Relaxed structures from a DFT study of these cases:
- the reaction Mg* + CH3OH(g) → Mg(OCH3)* + H* (on O) at a top Mg atom (originally bonded to 5 O) on bare MgO(100)
- a top Mg atom (originally bonded to 5 O) carrying 1 OCH3 (the surface has 1 H on its O atoms) on bare MgO(100)

They can include metastable forms and reference structures, such as a clean host or a free molecule. Learned potentials proposed many of the starting structures, and made any amorphous part.

A slab (CH4Mg48O49), relaxed in r2SCAN+rVV10 with the first 32 atoms held:
102
Lattice="11.8655 0 0 0 11.8655 0 0 0 25" pbc="T T F"
O 1.464 1.476 6
O 4.431 1.476 6
O 7.397 1.476 6
O 10.364 1.476 6
Mg 2.948 2.96 6.04
Mg 5.915 2.96 6.04
Mg 8.881 2.96 6.04
Mg 11.847 2.96 6.04
O 1.464 4.442 6
O 4.431 4.442 6
O 7.397 4.442 6
O 10.364 4.442 6
Mg 2.948 5.926 6.04
Mg 5.915 5.926 6.04
Mg 8.881 5.926 6.04
Mg 11.847 5.926 6.04
O 1.464 7.408 6
O 4.431 7.408 6
O 7.397 7.408 6
O 10.364 7.408 6
Mg 2.948 8.892 6.04
Mg 5.915 8.892 6.04
Mg 8.881 8.892 6.04
Mg 11.847 8.892 6.04
O 1.464 10.375 6
O 4.431 10.375 6
O 7.397 10.375 6
O 10.364 10.375 6
Mg 2.948 11.859 6.04
Mg 5.915 11.859 6.04
Mg 8.881 11.859 6.04
Mg 11.847 11.859 6.04
Mg 1.49 4.426 8.021
O 11.847 0.003 8.131
Mg 4.444 1.489 8.118
Mg 7.366 1.493 8.148
Mg 10.35 1.467 8.124
O 2.919 2.982 8.141
O 5.915 2.96 8.105
O 8.888 2.96 8.137
Mg 4.441 4.415 8.132
Mg 7.367 4.42 8.143
Mg 10.354 4.439 8.138
O 2.907 5.921 8.129
O 5.922 5.94 8.106
O 8.89 5.922 8.131
Mg 1.466 7.414 8.123
Mg 4.445 7.416 8.107
Mg 7.395 7.407 8.116
Mg 10.35 7.417 8.118
O 2.943 8.884 8.117
O 5.918 8.891 8.111
O 8.884 8.892 8.117
O 11.845 8.884 8.123
Mg 1.466 10.381 8.113
Mg 4.437 10.382 8.114
Mg 7.397 10.38 8.112
Mg 10.359 10.382 8.124
O 2.931 11.846 8.105
O 5.93 11.84 8.099
O 8.882 11.861 8.126
Mg 1.495 1.49 8.158
O 0.006 2.987 8.165
O 0.006 5.897 8.16
O 4.448 1.363 10.105
O 4.41 4.534 10.125
O 10.351 1.464 10.249
Mg 11.787 2.881 10.22
Mg 8.835 2.953 10.219
Mg 5.917 5.923 10.189
Mg 8.851 5.925 10.212
Mg 3.038 6.001 10.179
Mg 11.773 5.999 10.211
O 4.442 7.44 10.225
O 7.398 7.412 10.234
O 10.351 7.423 10.245
Mg 2.958 8.91 10.196
Mg 5.918 8.898 10.194
Mg 8.869 8.899 10.2
Mg 11.845 8.911 10.201
O 1.464 10.369 10.235
O 4.431 10.353 10.226
O 7.4 10.369 10.232
O 10.365 10.374 10.244
Mg 2.966 11.84 10.186
Mg 5.914 11.85 10.185
Mg 11.851 11.847 10.212
Mg 8.865 11.857 10.212
O 1.467 1.496 10.29
O 7.391 1.472 10.279
O 7.394 4.448 10.274
O 10.388 4.444 10.267
O 1.463 7.388 10.252
Mg 3.158 2.867 10.485
Mg 5.82 2.962 10.502
O 1.445 4.471 10.643
H 1.521 4.461 11.607
O 4.347 2.989 12.17
H 4.435 0.973 12.719
C 4.354 1.999 13.144
H 3.439 2.002 13.761
H 5.198 2.107 13.845

A slab (CH4Mg48O49), relaxed in r2SCAN+rVV10 with the first 32 atoms held:
102
Lattice="11.8655 0 0 0 11.8655 0 0 0 25" pbc="T T F"
O 1.464 1.476 6
O 4.431 1.476 6
O 7.397 1.476 6
O 10.364 1.476 6
Mg 2.948 2.96 6.04
Mg 5.915 2.96 6.04
Mg 8.881 2.96 6.04
Mg 11.847 2.96 6.04
O 1.464 4.442 6
O 4.431 4.442 6
O 7.397 4.442 6
O 10.364 4.442 6
Mg 2.948 5.926 6.04
Mg 5.915 5.926 6.04
Mg 8.881 5.926 6.04
Mg 11.847 5.926 6.04
O 1.464 7.408 6
O 4.431 7.408 6
O 7.397 7.408 6
O 10.364 7.408 6
Mg 2.948 8.892 6.04
Mg 5.915 8.892 6.04
Mg 8.881 8.892 6.04
Mg 11.847 8.892 6.04
O 1.464 10.375 6
O 4.431 10.375 6
O 7.397 10.375 6
O 10.364 10.375 6
Mg 2.948 11.859 6.04
Mg 5.915 11.859 6.04
Mg 8.881 11.859 6.04
Mg 11.847 11.859 6.04
Mg 7.397 10.385 8.006
Mg 1.465 1.485 8.129
Mg 4.445 1.513 8.138
Mg 7.398 1.511 8.131
Mg 10.351 1.513 8.137
O 2.947 2.96 8.129
O 5.91 2.952 8.107
O 8.885 2.952 8.106
O 11.848 2.959 8.129
Mg 1.465 4.439 8.126
Mg 4.457 4.42 8.148
Mg 7.398 4.414 8.122
Mg 10.337 4.42 8.148
O 2.946 5.923 8.124
O 11.849 5.923 8.124
O 5.901 5.951 8.108
O 8.894 5.951 8.107
Mg 1.465 7.398 8.124
Mg 4.418 7.389 8.111
Mg 7.397 7.393 8.124
Mg 10.377 7.389 8.111
O 2.952 8.894 8.123
O 5.939 8.919 8.149
O 8.856 8.919 8.149
O 11.843 8.894 8.123
Mg 1.465 10.381 8.121
Mg 4.423 10.379 8.122
Mg 10.372 10.379 8.122
O 5.92 11.815 8.127
O 8.875 11.815 8.127
O 2.953 11.858 8.131
O 11.842 11.858 8.131
O 7.398 1.332 10.122
O 7.397 4.532 10.115
Mg 2.935 0.006 10.213
Mg 11.86 0.007 10.212
Mg 5.836 0.077 10.174
Mg 8.959 0.077 10.173
O 1.465 1.476 10.247
Mg 2.964 2.968 10.218
Mg 11.83 2.968 10.218
O 1.465 4.443 10.246
Mg 2.948 5.911 10.211
Mg 5.918 5.902 10.19
Mg 8.877 5.902 10.19
Mg 11.847 5.911 10.211
O 1.465 7.411 10.243
O 4.415 7.401 10.236
O 10.38 7.401 10.235
O 7.397 7.451 10.246
Mg 5.84 8.811 10.196
Mg 8.955 8.811 10.195
Mg 2.933 8.886 10.202
Mg 11.862 8.886 10.202
O 1.464 10.374 10.246
O 4.416 1.482 10.274
O 10.379 1.481 10.274
O 4.435 4.449 10.272
O 10.36 4.449 10.273
O 4.457 10.369 10.253
O 10.337 10.369 10.253
Mg 6.03 2.989 10.511
Mg 8.762 2.989 10.513
O 7.397 10.33 10.589
H 7.396 10.422 11.552
O 7.396 2.973 12.155
H 7.364 0.952 12.69
C 7.392 1.987 13.122
H 8.288 2.015 13.765
H 6.522 2.052 13.796

A slab (CH4Mg48O49), relaxed in r2SCAN+rVV10 with the first 32 atoms held:
102
Lattice="11.8655 0 0 0 11.8655 0 0 0 25" pbc="T T F"
O 1.464 1.476 6
O 4.431 1.476 6
O 7.397 1.476 6
O 10.364 1.476 6
Mg 2.948 2.96 6.04
Mg 5.915 2.96 6.04
Mg 8.881 2.96 6.04
Mg 11.847 2.96 6.04
O 1.464 4.442 6
O 4.431 4.442 6
O 7.397 4.442 6
O 10.364 4.442 6
Mg 2.948 5.926 6.04
Mg 5.915 5.926 6.04
Mg 8.881 5.926 6.04
Mg 11.847 5.926 6.04
O 1.464 7.408 6
O 4.431 7.408 6
O 7.397 7.408 6
O 10.364 7.408 6
Mg 2.948 8.892 6.04
Mg 5.915 8.892 6.04
Mg 8.881 8.892 6.04
Mg 11.847 8.892 6.04
O 1.464 10.375 6
O 4.431 10.375 6
O 7.397 10.375 6
O 10.364 10.375 6
Mg 2.948 11.859 6.04
Mg 5.915 11.859 6.04
Mg 8.881 11.859 6.04
Mg 11.847 11.859 6.04
Mg 7.394 10.387 8.015
Mg 1.472 1.484 8.122
Mg 4.437 1.51 8.133
Mg 7.375 1.502 8.146
Mg 10.371 1.493 8.114
O 2.937 2.964 8.113
O 5.914 2.956 8.097
O 8.888 2.955 8.119
O 11.847 2.96 8.114
Mg 1.472 4.439 8.119
Mg 4.448 4.418 8.145
Mg 7.374 4.419 8.14
Mg 10.36 4.439 8.123
O 2.944 5.93 8.115
O 5.915 5.942 8.123
O 8.884 5.939 8.12
O 11.847 5.927 8.117
Mg 1.468 7.401 8.121
Mg 4.419 7.389 8.117
Mg 7.396 7.395 8.131
Mg 10.375 7.393 8.115
O 2.954 8.892 8.122
O 11.839 8.892 8.123
Mg 1.468 10.378 8.115
Mg 4.428 10.386 8.134
Mg 10.371 10.377 8.126
O 2.945 11.848 8.113
O 8.869 11.822 8.137
O 11.84 11.854 8.121
O 5.943 8.917 8.151
O 8.855 8.918 8.155
O 5.938 11.824 8.151
Mg 0.003 0.004 10.202
Mg 2.937 0.006 10.2
Mg 5.831 0.116 10.246
Mg 8.961 0.079 10.19
O 7.443 1.414 10.188
O 1.455 1.474 10.234
O 4.373 1.467 10.179
O 10.388 1.487 10.232
Mg 2.964 2.963 10.22
Mg 8.854 2.971 10.219
Mg 11.854 2.965 10.202
O 1.459 4.443 10.234
O 10.367 4.442 10.235
O 4.413 4.466 10.227
O 7.414 4.469 10.219
Mg 2.946 5.911 10.206
Mg 5.908 5.889 10.214
Mg 8.88 5.898 10.205
Mg 11.854 5.912 10.203
O 1.463 7.411 10.237
O 4.417 7.401 10.235
O 10.379 7.397 10.24
Mg 5.836 8.816 10.202
Mg 8.955 8.813 10.207
Mg 0.001 8.887 10.203
Mg 2.936 8.889 10.203
O 1.463 10.373 10.237
O 4.456 10.365 10.248
O 7.399 7.441 10.253
O 10.341 10.372 10.254
Mg 5.905 2.979 10.563
O 7.409 10.35 10.596
H 7.366 10.447 11.558
H 5.638 0.551 12.47
O 5.967 2.628 12.46
H 7.254 1.089 13.007
C 6.184 1.41 12.997
H 5.826 1.311 14.039

A slab (CH4Mg48O49), relaxed in r2SCAN+rVV10 with the first 32 atoms held:
102
Lattice="11.8655 0 0 0 11.8655 0 0 0 25" pbc="T T F"
O 1.464 1.476 6
O 4.431 1.476 6
O 7.397 1.476 6
O 10.364 1.476 6
Mg 2.948 2.96 6.04
Mg 5.915 2.96 6.04
Mg 8.881 2.96 6.04
Mg 11.847 2.96 6.04
O 1.464 4.442 6
O 4.431 4.442 6
O 7.397 4.442 6
O 10.364 4.442 6
Mg 2.948 5.926 6.04
Mg 5.915 5.926 6.04
Mg 8.881 5.926 6.04
Mg 11.847 5.926 6.04
O 1.464 7.408 6
O 4.431 7.408 6
O 7.397 7.408 6
O 10.364 7.408 6
Mg 2.948 8.892 6.04
Mg 5.915 8.892 6.04
Mg 8.881 8.892 6.04
Mg 11.847 8.892 6.04
O 1.464 10.375 6
O 4.431 10.375 6
O 7.397 10.375 6
O 10.364 10.375 6
Mg 2.948 11.859 6.04
Mg 5.915 11.859 6.04
Mg 8.881 11.859 6.04
Mg 11.847 11.859 6.04
Mg 1.465 1.478 8.016
Mg 7.398 1.508 8.123
O 5.9 2.959 8.104
O 8.895 2.959 8.104
Mg 1.465 4.445 8.14
Mg 4.478 4.437 8.14
Mg 7.398 4.42 8.124
Mg 10.316 4.437 8.14
O 2.945 5.914 8.133
O 5.899 5.945 8.1
O 8.896 5.945 8.099
O 11.85 5.914 8.133
Mg 1.465 7.401 8.122
Mg 4.437 7.404 8.116
Mg 7.397 7.403 8.111
Mg 10.358 7.404 8.116
O 2.942 8.899 8.124
O 5.911 8.893 8.111
O 8.884 8.893 8.111
O 11.853 8.899 8.123
Mg 1.465 10.37 8.13
Mg 4.447 10.365 8.11
Mg 7.397 10.379 8.116
Mg 10.348 10.365 8.11
O 5.892 11.843 8.108
O 8.904 11.843 8.109
O 0.01 0.019 8.159
O 2.919 0.019 8.159
Mg 4.47 1.497 8.155
Mg 10.325 1.497 8.155
O 0.007 2.932 8.166
O 2.922 2.932 8.166
O 7.398 1.392 10.116
O 7.397 4.545 10.107
Mg 3.063 3.038 10.211
Mg 11.732 3.038 10.211
Mg 2.963 5.937 10.214
Mg 5.934 5.935 10.187
Mg 8.861 5.935 10.187
Mg 11.832 5.937 10.215
O 1.465 7.407 10.247
O 4.428 7.415 10.234
O 7.397 7.433 10.225
O 10.366 7.415 10.233
Mg 2.958 8.871 10.202
Mg 5.927 8.886 10.195
Mg 8.868 8.886 10.195
Mg 11.837 8.871 10.202
O 4.443 10.353 10.235
O 7.398 10.36 10.228
O 10.352 10.353 10.235
Mg 3.037 11.779 10.204
Mg 11.758 11.779 10.204
Mg 5.944 11.859 10.192
Mg 8.851 11.859 10.192
O 4.398 1.461 10.29
O 10.398 1.461 10.291
O 1.464 4.407 10.269
O 4.45 4.467 10.279
O 10.344 4.467 10.279
O 1.465 10.399 10.264
Mg 6.061 2.964 10.518
Mg 8.732 2.965 10.52
O 1.466 1.465 10.604
H 1.465 1.48 11.57
O 7.393 2.943 12.167
H 8.232 4.719 12.892
H 6.473 4.627 13
C 7.393 4.009 13.056
H 7.475 3.682 14.105
